Relaxed structures: Al0.5Ga0.5As0.8125Sb0.1875/In0.1875Ga0.8125As0.5625Sb0.4375 on InP(001)

Each layer is strained to the substrate's lattice, and an alloy is one quasirandom cell.

A superlattice of the two layers (Al12As32Ga32In4Sb16), relaxed in r2SCAN:
96
Lattice="8.3226 0 0 0 8.3226 0 0 0 34.7655" pbc="T T T"
Ga 4.049 0.026 0.642
Al 0.12 0.104 0.612
Ga 8.312 4.095 0.71
Ga 4.183 4.116 0.804
As 2.081 0.039 2.115
Sb 6.236 0.025 2.075
As 2.075 4.126 2.12
As 6.256 4.12 2.151
Al 2.163 6.237 3.432
Al 2.083 2.091 3.541
Ga 6.171 6.16 3.516
Al 6.25 2.157 3.627
As 4.148 2.093 4.92
As 4.147 6.232 4.923
As 0.023 2.093 4.967
Sb 0.017 6.237 4.96
Al 4.162 0.023 6.292
Ga 4.15 4.143 6.307
Al 0.004 0.1 6.414
Al 0.016 4.069 6.429
As 2.12 0.034 7.713
As 6.21 0.037 7.712
As 2.122 4.133 7.722
As 6.209 4.137 7.722
Ga 2.168 6.233 9.027
Al 2.105 2.094 9.115
Ga 6.215 2.084 9.142
Ga 6.152 6.251 9.05
As 0.021 2.107 10.501
As 4.143 2.086 10.487
Sb 0.015 6.246 10.505
As 4.143 6.242 10.485
Ga 4.097 0.021 11.841
Al 0.117 0.118 11.949
Ga 4.151 4.142 11.858
Ga 0.012 4.09 11.993
As 2.144 4.145 13.32
As 6.183 4.129 13.28
As 2.139 0.043 13.357
Sb 6.219 0.025 13.366
Ga 6.117 6.111 14.725
Al 2.211 6.24 14.665
Al 2.134 2.115 14.754
Al 6.203 2.222 14.822
As 0.015 2.229 16.072
Sb 0.003 6.145 16.096
As 4.158 2.113 16.199
As 4.155 6.226 16.21
Ga 4.229 0.033 17.577
In 8.223 0.117 17.587
Ga 4.14 4.145 17.61
Ga 0.022 4.089 17.677
As 2.101 4.119 19.044
As 6.219 4.124 18.985
As 6.137 0.044 19.134
Sb 2.15 0.024 19.165
Ga 6.203 6.189 20.36
Ga 6.237 2.15 20.506
Ga 2.108 6.089 20.497
Ga 2.046 2.222 20.607
As 8.283 2.258 21.919
Sb 8.274 6.126 21.933
Sb 4.203 6.163 22.05
Sb 4.168 2.13 22.141
In 8.293 0.13 23.398
Ga 8.273 4.093 23.593
Ga 4.186 8.277 23.572
Ga 4.187 4.175 23.747
As 2.044 4.193 25.001
As 6.259 4.114 25.092
Sb 2.108 8.241 25.109
Sb 6.211 0.016 25.197
Ga 1.997 6.082 26.566
Ga 6.317 6.081 26.551
In 2.116 2.184 26.684
Ga 6.22 2.21 26.658
As 8.304 6.069 27.977
As 8.215 2.208 28.068
Sb 4.178 6.178 28.093
As 4.284 2.147 28.183
In 8.232 8.278 29.396
Ga 4.283 0.091 29.541
Ga 8.283 4.159 29.542
Ga 4.202 4.079 29.68
As 2.039 4.111 30.929
Sb 2.136 0.018 31.021
As 6.287 4.151 31.032
As 6.213 0.007 31.055
Ga 6.349 2.09 32.449
Ga 2.097 6.086 32.369
Ga 6.232 6.232 32.39
Ga 1.965 2.205 32.475
Sb 4.153 2.132 33.903
Sb 0.022 6.219 33.926
As 0.005 2.12 33.961
Sb 4.148 6.176 33.966
